Relaxed structures from a DFT study of Ta(HCl)NCl adsorbed on N-terminated ε-TaN(10-11)

They can include metastable forms and reference structures, such as a clean host or a free molecule. Learned potentials proposed many of the starting structures, and made any amorphous part.

A slab (Cl2HN49Ta49), relaxed in rev-vdW-DF2 with the first 56 atoms held:
101
Lattice="10.7408 0 0 0 10.4199 0 0 0 27.5" pbc="T T F"
N 3.712 1.023 6
N 9.083 3.628 6
N 3.712 6.233 6
N 9.083 8.838 6
Ta 5.541 0 6.553
Ta 0.17 2.605 6.553
Ta 5.541 5.21 6.553
Ta 0.17 7.815 6.553
Ta 2.224 0 6.961
N 7.594 0.559 6.961
Ta 7.594 2.605 6.961
N 2.224 3.164 6.961
Ta 2.224 5.21 6.961
N 7.594 5.769 6.961
Ta 7.594 7.815 6.961
N 2.224 8.374 6.961
Ta 9.648 0 7.369
Ta 4.277 2.605 7.369
Ta 9.648 5.21 7.369
Ta 4.277 7.815 7.369
N 0.735 1.023 7.922
N 6.106 3.628 7.922
N 0.735 6.233 7.922
N 6.106 8.838 7.922
N 5.292 1.023 8.447
N 10.662 3.628 8.447
N 5.292 6.233 8.447
N 10.662 8.838 8.447
Ta 7.12 0 9
Ta 1.75 2.605 9
Ta 7.12 5.21 9
Ta 1.75 7.815 9
Ta 3.803 0 9.408
N 9.174 0.559 9.408
Ta 9.174 2.605 9.408
N 3.803 3.164 9.408
Ta 3.803 5.21 9.408
N 9.174 5.769 9.408
Ta 9.174 7.815 9.408
N 3.803 8.374 9.408
Ta 0.486 0 9.816
Ta 5.857 2.605 9.816
Ta 0.486 5.21 9.816
Ta 5.857 7.815 9.816
N 2.315 1.023 10.369
N 7.685 3.628 10.369
N 2.315 6.233 10.369
N 7.685 8.838 10.369
N 6.872 1.023 10.894
N 1.501 3.628 10.894
N 6.872 6.233 10.894
N 1.501 8.838 10.894
Ta 8.7 0 11.447
Ta 3.33 2.605 11.447
Ta 8.7 5.21 11.447
Ta 3.33 7.815 11.447
N 0.008 0.553 11.844
N 0.024 5.769 11.841
Ta 5.373 0.003 11.851
Ta 0.022 2.592 11.86
N 5.394 3.154 11.868
Ta 5.403 5.195 11.859
Ta 0.014 7.813 11.863
N 5.379 8.378 11.851
Ta 7.454 2.623 12.29
Ta 2.088 5.211 12.26
Ta 7.425 7.815 12.265
Ta 2.065 10.4 12.281
N 3.879 1.018 12.829
N 9.277 3.631 12.802
N 3.924 6.227 12.792
N 9.236 8.826 12.792
N 3.055 3.601 13.332
N 8.449 6.209 13.304
N 3.058 8.812 13.349
N 8.394 1 13.358
Ta 5.007 2.619 13.944
Ta 10.38 5.22 13.896
Ta 4.974 7.825 13.936
Ta 10.253 10.389 13.868
Ta 1.51 2.606 14.25
Ta 6.814 10.408 14.234
N 1.555 0.55 14.326
N 7.041 3.231 14.346
N 1.674 5.803 14.308
Ta 1.523 7.799 14.274
N 6.949 8.419 14.288
Ta 6.92 5.252 14.357
Ta 3.753 5.242 14.597
Ta 9.046 7.723 14.633
Ta 9.14 2.596 14.669
Ta 3.667 10.414 14.712
N 5.373 0.973 15.142
N 0.067 3.641 15.106
N 5.348 6.215 15.185
N 10.729 8.763 15.259
H 7.94 6.455 15.647
N 10.02 1.045 15.714
Ta 0.728 10.299 16.313
Cl 3.002 0.505 17.108
Cl 0.1 9.656 18.455

A slab (Cl2HN49Ta49), relaxed in rev-vdW-DF2 with the first 56 atoms held:
101
Lattice="10.7408 0 0 0 10.4199 0 0 0 27.5" pbc="T T F"
N 3.712 1.023 6
N 9.083 3.628 6
N 3.712 6.233 6
N 9.083 8.838 6
Ta 5.541 0 6.553
Ta 0.17 2.605 6.553
Ta 5.541 5.21 6.553
Ta 0.17 7.815 6.553
Ta 2.224 0 6.961
N 7.594 0.559 6.961
Ta 7.594 2.605 6.961
N 2.224 3.164 6.961
Ta 2.224 5.21 6.961
N 7.594 5.769 6.961
Ta 7.594 7.815 6.961
N 2.224 8.374 6.961
Ta 9.648 0 7.369
Ta 4.277 2.605 7.369
Ta 9.648 5.21 7.369
Ta 4.277 7.815 7.369
N 0.735 1.023 7.922
N 6.106 3.628 7.922
N 0.735 6.233 7.922
N 6.106 8.838 7.922
N 5.292 1.023 8.447
N 10.662 3.628 8.447
N 5.292 6.233 8.447
N 10.662 8.838 8.447
Ta 7.12 0 9
Ta 1.75 2.605 9
Ta 7.12 5.21 9
Ta 1.75 7.815 9
Ta 3.803 0 9.408
N 9.174 0.559 9.408
Ta 9.174 2.605 9.408
N 3.803 3.164 9.408
Ta 3.803 5.21 9.408
N 9.174 5.769 9.408
Ta 9.174 7.815 9.408
N 3.803 8.374 9.408
Ta 0.486 0 9.816
Ta 5.857 2.605 9.816
Ta 0.486 5.21 9.816
Ta 5.857 7.815 9.816
N 2.315 1.023 10.369
N 7.685 3.628 10.369
N 2.315 6.233 10.369
N 7.685 8.838 10.369
N 6.872 1.023 10.894
N 1.501 3.628 10.894
N 6.872 6.233 10.894
N 1.501 8.838 10.894
Ta 8.7 0 11.447
Ta 3.33 2.605 11.447
Ta 8.7 5.21 11.447
Ta 3.33 7.815 11.447
Ta 0.03 2.58 11.85
N 5.389 3.164 11.85
N 5.38 8.376 11.845
N 0.021 0.539 11.866
Ta 5.393 5.204 11.863
N 0.007 5.763 11.852
Ta 0.01 7.806 11.861
Ta 5.388 10.416 11.862
Ta 2.086 0.014 12.282
Ta 7.452 2.608 12.262
Ta 2.056 5.203 12.264
Ta 7.439 7.795 12.274
N 3.903 1.034 12.809
N 9.293 3.618 12.788
N 3.88 6.223 12.781
N 9.258 8.826 12.824
N 8.425 1.002 13.327
N 3.052 3.613 13.333
N 8.433 6.202 13.351
N 3.024 8.813 13.36
Ta 4.987 2.639 13.919
Ta 10.349 5.203 13.93
Ta 4.892 7.809 13.873
Ta 10.368 10.412 13.943
Ta 6.885 0.031 14.268
N 1.655 0.594 14.337
Ta 1.507 2.599 14.274
N 7.039 3.201 14.315
Ta 6.9 5.201 14.289
N 1.63 5.764 14.342
Ta 1.468 7.779 14.251
N 6.957 8.399 14.299
Ta 9.109 2.628 14.595
Ta 3.72 5.222 14.59
Ta 3.765 0.001 14.673
Ta 9.053 7.784 14.704
N 5.426 1.058 15.121
N 0.021 8.772 15.14
N 0.009 3.568 15.168
N 5.374 6.195 15.327
N 4.699 8.892 15.735
Ta 6.246 7.781 16.189
Cl 8.473 8.116 17.255
Cl 5.58 7.112 18.678
H 6.804 7.183 19.142

A slab (Cl2HN49Ta49), relaxed in rev-vdW-DF2 with the first 56 atoms held:
101
Lattice="10.7408 0 0 0 10.4199 0 0 0 27.5" pbc="T T F"
N 3.712 1.023 6
N 9.083 3.628 6
N 3.712 6.233 6
N 9.083 8.838 6
Ta 5.541 0 6.553
Ta 0.17 2.605 6.553
Ta 5.541 5.21 6.553
Ta 0.17 7.815 6.553
Ta 2.224 0 6.961
N 7.594 0.559 6.961
Ta 7.594 2.605 6.961
N 2.224 3.164 6.961
Ta 2.224 5.21 6.961
N 7.594 5.769 6.961
Ta 7.594 7.815 6.961
N 2.224 8.374 6.961
Ta 9.648 0 7.369
Ta 4.277 2.605 7.369
Ta 9.648 5.21 7.369
Ta 4.277 7.815 7.369
N 0.735 1.023 7.922
N 6.106 3.628 7.922
N 0.735 6.233 7.922
N 6.106 8.838 7.922
N 5.292 1.023 8.447
N 10.662 3.628 8.447
N 5.292 6.233 8.447
N 10.662 8.838 8.447
Ta 7.12 0 9
Ta 1.75 2.605 9
Ta 7.12 5.21 9
Ta 1.75 7.815 9
Ta 3.803 0 9.408
N 9.174 0.559 9.408
Ta 9.174 2.605 9.408
N 3.803 3.164 9.408
Ta 3.803 5.21 9.408
N 9.174 5.769 9.408
Ta 9.174 7.815 9.408
N 3.803 8.374 9.408
Ta 0.486 0 9.816
Ta 5.857 2.605 9.816
Ta 0.486 5.21 9.816
Ta 5.857 7.815 9.816
N 2.315 1.023 10.369
N 7.685 3.628 10.369
N 2.315 6.233 10.369
N 7.685 8.838 10.369
N 6.872 1.023 10.894
N 1.501 3.628 10.894
N 6.872 6.233 10.894
N 1.501 8.838 10.894
Ta 8.7 0 11.447
Ta 3.33 2.605 11.447
Ta 8.7 5.21 11.447
Ta 3.33 7.815 11.447
Ta 0.021 2.587 11.847
N 5.38 8.376 11.844
N 0.017 0.547 11.864
N 5.382 3.162 11.859
Ta 5.391 5.205 11.868
N 0.007 5.762 11.853
Ta 0.019 7.804 11.858
Ta 5.389 10.414 11.86
Ta 2.073 0.005 12.271
Ta 7.441 2.606 12.26
Ta 2.067 5.203 12.254
Ta 7.427 7.813 12.276
N 3.898 1.026 12.799
N 9.275 3.62 12.786
N 3.911 6.248 12.81
N 9.273 8.835 12.804
N 8.422 1.009 13.324
N 3.034 3.595 13.344
N 8.402 6.197 13.349
N 3.029 8.811 13.348
Ta 10.358 0.003 13.942
Ta 4.971 2.606 13.93
Ta 10.323 5.216 13.923
Ta 4.952 7.848 13.904
Ta 6.894 0.014 14.267
N 1.628 0.596 14.329
Ta 1.488 2.606 14.271
N 7.001 3.195 14.307
Ta 6.873 5.19 14.286
N 1.598 5.758 14.282
Ta 1.512 7.771 14.297
N 6.985 8.414 14.326
Ta 9.089 2.639 14.595
Ta 3.631 5.255 14.62
Ta 9.104 7.849 14.606
Ta 3.679 0.011 14.673
N 5.404 0.982 15.129
N 10.736 3.583 15.157
N 0.014 8.772 15.176
N 5.436 6.23 15.352
N 4.113 8.786 15.79
Ta 4.319 7.124 16.661
Cl 1.935 7.473 18.05
Cl 5.086 6.633 18.847
H 2.52 7.22 19.192
